Relaxed structures: P63/mmc Tl(10-10) on I4/mcm Nb5Ge3(101)

6 cells of Tl(10-10) on 2 of Nb5Ge3(101), with [1-210] along [010]; the film is strained by +2.8% and −3.2% in the plane and +0.9% along its normal. The learned potential PET-MAD placed the film on the substrate, for up to three pairs of terminations. DFT then relaxed up to 6 Å on each side of the interface, with the rest of the substrate held and the rest of the film rigid, and the same atoms of each slab alone.

The interface (Ge36Nb60Tl48), relaxed in r2SCAN+rVV10:
144
Lattice="-6.7682 7.5797 0 -8.4885 -7.5797 0 0 0 38.4" pbc="T T F"
Ge -7.611 -4.575 7.083
Ge -6.751 3.004 7.083
Nb -8.044 -7.163 7.344
Ge -11.478 -3.338 7.285
Ge -3.849 -3.338 7.285
Nb -7.184 0.417 7.344
Nb -8.957 -2.252 7.429
Nb -8.096 5.327 7.429
Nb -12.051 1.926 7.664
Nb -4.422 1.926 7.664
Ge -9.916 0.264 7.837
Ge -2.287 0.264 7.837
Nb -6.306 -2.516 8.215
Nb -5.446 5.063 8.215
Nb -9.787 -4.966 8.706
Nb -8.927 2.614 8.706
Ge -12.987 -0.217 9.266
Ge -5.359 -0.217 9.266
Nb -10.813 -1.802 9.5
Nb -3.185 -1.802 9.5
Ge -4.578 -4.073 9.64
Nb -7.988 -0.312 9.606
Nb -0.36 -0.312 9.606
Ge -3.718 3.506 9.64
Nb -7.04 -5.264 9.796
Nb -6.18 2.316 9.796
Ge -8.463 -3.002 10.07
Ge -7.602 4.577 10.07
Nb -10.834 0.959 10.391
Nb -3.206 0.959 10.391
Nb -6.047 -2.366 11.13
Nb -5.187 5.213 11.13
Ge -9.3 -6.034 11.534
Ge -8.44 1.545 11.534
Nb -10.648 -3.734 11.79
Nb -9.788 3.845 11.79
Nb -8.864 -1.088 11.912
Nb -1.236 -1.088 11.912
Ge -12.23 2.689 11.928
Ge -4.602 2.689 11.928
Nb -13.667 0.386 12.047
Nb -6.038 0.386 12.047
Ge -11.531 -1.232 12.307
Ge -3.903 -1.232 12.307
Nb -7.925 -4.05 12.716
Nb -7.065 3.53 12.716
Nb -10.659 1.079 13.411
Nb -3.031 1.079 13.411
Ge -7.053 -1.74 13.82
Ge -6.193 5.84 13.82
Nb -4.918 -3.358 14.08
Nb -4.058 4.222 14.08
Ge -6.338 -5.66 14.207
Nb -9.722 -1.87 14.207
Nb -2.094 -1.87 14.207
Ge -5.478 1.92 14.207
Nb -8.786 -6.811 14.334
Nb -7.926 0.768 14.334
Ge -10.149 -4.49 14.601
Ge -9.289 3.091 14.605
Nb -12.538 -0.607 15.006
Nb -4.908 -0.609 14.988
Nb -7.736 -3.903 15.673
Nb -6.866 3.68 15.663
Ge -10.142 -0.013 16.107
Ge -2.518 -0.012 16.101
Nb -11.511 2.32 16.322
Nb -3.871 2.333 16.307
Ge -13.959 1.121 16.508
Ge -6.338 1.122 16.489
Nb -10.613 -2.641 16.558
Nb -2.987 -2.636 16.558
Nb -7.744 -1.137 16.631
Nb -6.888 6.44 16.61
Ge -5.61 -2.773 16.881
Ge -4.754 4.813 16.915
Nb -9.595 -5.622 17.267
Nb -8.739 1.982 17.262
Nb -12.338 -0.451 17.943
Nb -4.725 -0.448 17.916
Ge -7.864 4.339 18.248
Ge -8.748 -3.264 18.273
Nb -5.755 2.678 18.509
Nb -6.609 -4.914 18.561
Nb -9.495 -0.7 18.835
Nb -1.905 -0.716 18.833
Nb -11.515 -3.401 18.985
Nb -3.925 -3.365 18.993
Ge -14.73 0.284 18.959
Ge -7.065 0.355 18.998
Ge -3.321 1.578 19.019
Ge -10.941 1.584 19.06
Nb -6.603 -2.185 19.442
Nb -5.758 5.334 19.547
Nb -8.518 2.26 19.946
Nb -9.39 -5.369 19.983
Tl -11.687 -1.144 20.896
Tl -4.394 -0.647 20.943
Tl -8.69 4.914 21.219
Tl -9 -2.781 21.304
Tl -13.644 1.354 21.535
Tl -6.081 2.745 21.549
Tl -5.361 -3.549 21.843
Tl -7.525 -0.26 22.129
Tl -3.163 3.127 22.093
Tl -1.56 0.262 22.195
Tl -10.274 1.37 22.285
Tl -5.775 5.772 22.585
Tl -8.204 -4.64 24.174
Tl -10.457 -2.023 24.243
Tl -3.923 -0.974 24.202
Tl -8.412 4.033 24.301
Tl -6.055 1.576 24.446
Tl -12.704 0.374 24.513
Tl -4.91 -4.077 25.134
Tl -7.167 -1.614 25.257
Tl -2.763 2.156 25.31
Tl -0.638 -0.387 25.359
Tl -9.327 0.984 25.421
Tl -5.01 4.606 25.415
Tl -6.982 -5.99 27.41
Tl -9.238 -3.463 27.41
Tl -2.738 -2.2 27.41
Tl -11.494 -0.937 27.41
Tl -4.994 0.327 27.41
Tl -7.25 2.853 27.41
Tl -5.992 -2.829 28.472
Tl -8.248 -0.302 28.472
Tl -1.748 0.961 28.472
Tl -10.505 2.224 28.472
Tl -4.004 3.487 28.472
Tl -6.26 6.014 28.472
Tl -8.106 -4.734 30.466
Tl -10.362 -2.207 30.466
Tl -3.862 -0.944 30.466
Tl -12.618 0.32 30.466
Tl -6.118 1.583 30.466
Tl -8.374 4.109 30.466
Tl -4.857 -4.091 31.493
Tl -7.113 -1.565 31.493
Tl -0.613 -0.302 31.493
Tl -9.369 0.962 31.493
Tl -2.869 2.225 31.493
Tl -5.125 4.751 31.493

The strained slab of P63/mmc Tl(10-10) alone (Tl48), relaxed in r2SCAN+rVV10:
48
Lattice="-6.7682 7.5797 0 -8.4885 -7.5797 0 0 0 24" pbc="T T F"
Tl -9.028 -3.718 6.828
Tl -11.285 -1.193 6.827
Tl -4.792 0.081 6.827
Tl -13.541 1.334 6.827
Tl -7.049 2.607 6.828
Tl -9.304 5.134 6.828
Tl -5.798 -3.067 7.739
Tl -8.055 -0.541 7.739
Tl -1.549 0.72 7.739
Tl -10.311 1.985 7.739
Tl -3.806 3.245 7.74
Tl -6.062 5.772 7.74
Tl -7.942 -4.944 9.841
Tl -10.2 -2.418 9.841
Tl -3.701 -1.15 9.84
Tl -12.455 0.109 9.841
Tl -5.958 1.374 9.839
Tl -8.214 3.901 9.839
Tl -6.961 -1.774 10.884
Tl -9.217 0.752 10.884
Tl -2.719 2.016 10.884
Tl -11.472 3.279 10.884
Tl -4.976 4.541 10.884
Tl -7.231 7.069 10.884
Tl -7.024 -5.985 12.971
Tl -9.28 -3.459 12.971
Tl -2.78 -2.195 12.971
Tl -11.536 -0.932 12.971
Tl -5.036 0.331 12.971
Tl -7.292 2.858 12.971
Tl -6.035 -2.825 14.033
Tl -8.291 -0.298 14.033
Tl -1.79 0.965 14.033
Tl -10.547 2.229 14.033
Tl -4.046 3.492 14.033
Tl -6.302 6.018 14.033
Tl -8.148 -4.729 16.027
Tl -10.404 -2.203 16.027
Tl -3.904 -0.939 16.027
Tl -12.66 0.324 16.027
Tl -6.16 1.587 16.027
Tl -8.416 4.114 16.027
Tl -4.899 -4.087 17.054
Tl -7.155 -1.561 17.054
Tl -0.655 -0.297 17.054
Tl -9.411 0.966 17.054
Tl -2.911 2.229 17.054
Tl -5.167 4.756 17.054

The interface (Ge36Nb60Tl48), relaxed in r2SCAN+rVV10:
144
Lattice="-6.7682 7.5797 0 -8.4885 -7.5797 0 0 0 38.4" pbc="T T F"
Nb -12.063 -0.847 7.134
Nb -4.435 -0.847 7.134
Ge -11.466 -3.402 7.349
Ge -3.838 -3.402 7.349
Ge -7.657 -4.516 7.393
Ge -6.796 3.063 7.393
Nb -14.583 0.431 7.483
Nb -6.955 0.431 7.483
Nb -9.069 -2.197 7.63
Nb -8.209 5.383 7.63
Ge -9.816 0.34 7.868
Ge -2.188 0.34 7.868
Nb -12.068 1.901 7.895
Nb -4.44 1.901 7.895
Nb -6.239 -2.51 8.438
Nb -5.379 5.07 8.438
Nb -9.852 -4.927 8.972
Nb -8.992 2.652 8.972
Nb -10.851 -1.801 9.649
Nb -3.223 -1.801 9.649
Ge -13.028 -0.2 9.582
Ge -5.4 -0.2 9.582
Nb -8.025 -0.319 9.772
Nb -0.397 -0.319 9.772
Ge -4.607 -4.072 9.865
Ge -3.746 3.507 9.865
Nb -7.09 -5.264 10.046
Nb -6.23 2.315 10.046
Ge -8.476 -2.975 10.28
Ge -7.616 4.604 10.28
Nb -10.834 0.957 10.602
Nb -3.206 0.957 10.602
Nb -6.057 -2.365 11.37
Nb -5.197 5.215 11.37
Ge -9.309 -6.047 11.74
Ge -8.449 1.533 11.74
Nb -10.659 -3.74 12.014
Nb -9.799 3.84 12.014
Ge -5.478 -4.892 12.141
Nb -8.862 -1.102 12.141
Nb -1.234 -1.102 12.141
Ge -4.618 2.688 12.141
Nb -13.667 0.386 12.269
Nb -6.038 0.386 12.269
Ge -11.531 -1.232 12.528
Ge -3.903 -1.232 12.528
Nb -7.925 -4.05 12.938
Nb -7.065 3.53 12.938
Nb -10.659 1.079 13.632
Nb -3.031 1.079 13.632
Ge -7.053 -1.74 14.041
Ge -6.193 5.84 14.041
Nb -4.918 -3.358 14.301
Nb -4.058 4.222 14.301
Ge -6.338 -5.66 14.429
Nb -9.722 -1.87 14.429
Nb -2.094 -1.87 14.429
Ge -5.478 1.92 14.429
Nb -7.929 0.788 14.534
Nb -8.788 -6.797 14.55
Ge -10.15 -4.493 14.837
Ge -9.294 3.091 14.849
Nb -12.53 -0.601 15.221
Nb -4.897 -0.6 15.197
Nb -7.732 -3.913 15.893
Nb -6.873 3.677 15.9
Ge -10.133 0.009 16.315
Ge -2.501 0.001 16.309
Nb -3.871 2.333 16.529
Nb -11.504 2.332 16.55
Ge -13.955 1.118 16.735
Ge -6.339 1.128 16.706
Nb -10.593 -2.635 16.786
Nb -7.745 -1.125 16.82
Nb -9.726 4.938 16.821
Nb -6.892 6.442 16.855
Ge -5.599 -2.747 17.066
Ge -4.745 4.838 17.079
Nb -9.579 -5.598 17.538
Nb -8.727 1.986 17.535
Nb -4.748 -0.429 18.142
Nb -12.379 -0.446 18.2
Ge -8.69 -3.267 18.45
Ge -7.819 4.286 18.518
Nb -5.637 2.689 18.721
Nb -6.527 -4.883 18.763
Nb -9.447 -0.793 19.003
Nb -1.899 -0.804 19.014
Nb -11.593 -3.4 19.143
Ge -3.233 1.553 19.137
Ge -8.062 -7.163 19.189
Nb -4.024 -3.351 19.205
Ge -7.14 0.466 19.187
Ge -10.862 1.563 19.154
Nb -6.6 -2.099 19.604
Nb -5.715 5.444 19.687
Tl -11.351 -1.324 21.199
Tl -4.432 -0.552 21.199
Tl -8.898 -3.958 21.268
Tl -8.761 4.882 21.43
Tl -13.285 1.082 21.53
Tl -6.793 2.454 21.462
Tl -3.743 3.04 21.949
Tl -5.54 -3.503 22.073
Tl -1.384 0.489 22.083
Tl -9.951 1.77 22.059
Tl -7.995 -0.858 22.151
Tl -5.814 5.618 22.665
Tl -5.57 0.887 24.046
Tl -9.947 -2.796 24.281
Tl -3.337 -1.592 24.299
Tl -7.68 -5.31 24.368
Tl -12.032 -0.271 24.378
Tl -7.873 3.481 24.438
Tl -2.475 1.672 25.218
Tl -11.169 2.868 25.197
Tl -6.607 -2.172 25.283
Tl -8.82 0.36 25.278
Tl -4.662 4.123 25.359
Tl -7.007 6.806 25.383
Tl -8.717 -4.081 27.377
Tl -10.973 -1.554 27.377
Tl -4.472 -0.291 27.377
Tl -13.229 0.973 27.377
Tl -6.728 2.236 27.377
Tl -8.985 4.762 27.377
Tl -5.471 -3.446 28.439
Tl -7.727 -0.92 28.439
Tl -1.227 0.343 28.439
Tl -9.983 1.607 28.439
Tl -3.483 2.87 28.439
Tl -5.739 5.397 28.439
Tl -7.584 -5.351 30.433
Tl -9.841 -2.824 30.433
Tl -3.34 -1.561 30.433
Tl -12.097 -0.298 30.433
Tl -5.596 0.965 30.433
Tl -7.852 3.492 30.433
Tl -6.592 -2.182 31.46
Tl -8.848 0.344 31.46
Tl -2.348 1.607 31.46
Tl -11.104 2.871 31.46
Tl -4.604 4.134 31.46
Tl -6.86 6.661 31.46

The interface (Ge36Nb60Tl48), relaxed in r2SCAN+rVV10:
144
Lattice="-6.7682 7.5797 0 -8.4885 -7.5797 0 0 0 38.4" pbc="T T F"
Nb -9.974 -5.21 6.849
Nb -9.114 2.37 6.849
Nb -12.062 -0.783 7.512
Nb -4.434 -0.783 7.512
Ge -7.578 -4.507 7.641
Ge -11.51 -3.319 7.594
Ge -3.881 -3.319 7.594
Ge -6.718 3.072 7.641
Nb -14.622 0.473 7.919
Nb -6.994 0.473 7.919
Nb -9.032 -2.282 8.029
Nb -8.172 5.298 8.029
Ge -9.773 0.276 8.344
Ge -2.144 0.276 8.344
Nb -11.982 1.92 8.285
Nb -4.354 1.92 8.285
Nb -6.218 -2.502 8.839
Nb -5.357 5.077 8.839
Nb -9.828 -4.914 9.441
Nb -8.968 2.666 9.441
Ge -13.003 -0.195 9.987
Ge -5.375 -0.195 9.987
Nb -10.843 -1.835 10.079
Nb -3.214 -1.835 10.079
Nb -8.002 -0.326 10.244
Nb -0.373 -0.326 10.244
Ge -4.602 -4.079 10.276
Ge -3.742 3.501 10.276
Nb -7.069 -5.258 10.435
Nb -6.209 2.322 10.435
Ge -8.436 -2.963 10.705
Ge -7.576 4.616 10.705
Nb -10.824 0.94 11.047
Nb -3.196 0.94 11.047
Nb -6.04 -2.358 11.794
Nb -5.18 5.221 11.794
Ge -9.292 -6.044 12.176
Ge -8.432 1.535 12.176
Nb -10.659 -3.74 12.436
Nb -9.799 3.84 12.436
Ge -5.478 -4.892 12.563
Nb -8.862 -1.102 12.563
Nb -1.234 -1.102 12.563
Ge -4.618 2.688 12.563
Nb -13.667 0.386 12.691
Nb -6.038 0.386 12.691
Ge -11.531 -1.232 12.95
Ge -3.903 -1.232 12.95
Nb -7.925 -4.05 13.36
Nb -7.065 3.53 13.36
Nb -10.659 1.079 14.054
Nb -3.031 1.079 14.054
Ge -7.053 -1.74 14.463
Ge -6.193 5.84 14.463
Nb -4.905 -3.357 14.707
Nb -4.059 4.219 14.722
Ge -6.348 -5.668 14.843
Nb -9.735 -1.876 14.878
Nb -2.106 -1.874 14.873
Ge -5.494 1.912 14.857
Nb -8.802 -6.807 14.968
Nb -7.937 0.772 14.974
Ge -10.156 -4.499 15.249
Ge -9.291 3.083 15.26
Nb -12.522 -0.616 15.638
Nb -4.912 -0.605 15.659
Nb -7.747 -3.899 16.324
Nb -6.887 3.676 16.348
Ge -10.133 0.005 16.742
Ge -2.516 0.017 16.735
Nb -11.528 2.302 16.977
Nb -3.919 2.325 16.998
Ge -13.98 1.121 17.118
Nb -10.629 -2.672 17.207
Nb -2.97 -2.652 17.216
Ge -6.368 1.128 17.165
Nb -6.903 6.441 17.247
Nb -7.77 -1.157 17.268
Ge -5.601 -2.753 17.468
Ge -4.784 4.823 17.557
Nb -9.595 -5.568 17.941
Nb -8.769 2.02 17.952
Nb -12.37 -0.463 18.539
Nb -4.733 -0.449 18.561
Ge -8.691 -3.268 18.907
Ge -7.794 4.357 18.925
Nb -6.532 -4.923 19.127
Nb -5.66 2.641 19.208
Nb -9.625 -0.799 19.444
Nb -1.951 -0.746 19.415
Nb -3.928 -3.441 19.523
Ge -7.219 0.316 19.527
Ge -14.806 0.382 19.515
Nb -11.559 -3.381 19.559
Ge -10.905 1.537 19.579
Ge -3.237 1.563 19.575
Tl -6.437 -2.391 20.909
Tl -7.936 2.688 21.415
Tl -6.436 5.737 21.547
Tl -11.831 -0.861 21.608
Tl -9.506 -3.311 21.81
Tl -5.251 0.431 21.793
Tl -3.075 -1.941 21.891
Tl -7.21 -5.658 21.951
Tl -4.343 3.451 22.281
Tl -1.796 0.969 22.382
Tl -8.63 -0.274 22.565
Tl -10.955 2.691 22.581
Tl -12.874 0.422 24.527
Tl -6.449 1.798 24.523
Tl -8.555 4.35 24.604
Tl -8.37 -4.519 24.703
Tl -10.66 -2.036 24.658
Tl -4.136 -0.798 24.705
Tl -3.148 2.349 25.425
Tl -5.378 4.907 25.44
Tl -7.397 -1.329 25.53
Tl -0.83 -0.154 25.549
Tl -5.202 -3.839 25.584
Tl -9.71 1.234 25.556
Tl -7.224 -5.807 27.622
Tl -9.48 -3.28 27.622
Tl -2.98 -2.017 27.622
Tl -11.736 -0.754 27.622
Tl -5.236 0.509 27.622
Tl -7.492 3.036 27.622
Tl -6.235 -2.646 28.684
Tl -8.491 -0.12 28.684
Tl -1.991 1.143 28.684
Tl -10.747 2.407 28.684
Tl -4.247 3.67 28.684
Tl -6.503 6.197 28.684
Tl -8.348 -4.551 30.678
Tl -10.604 -2.024 30.678
Tl -4.104 -0.761 30.678
Tl -12.86 0.502 30.678
Tl -6.36 1.765 30.678
Tl -8.616 4.292 30.678
Tl -5.1 -3.909 31.705
Tl -7.356 -1.382 31.705
Tl -0.855 -0.119 31.705
Tl -9.612 1.144 31.705
Tl -3.111 2.407 31.705
Tl -5.368 4.934 31.705
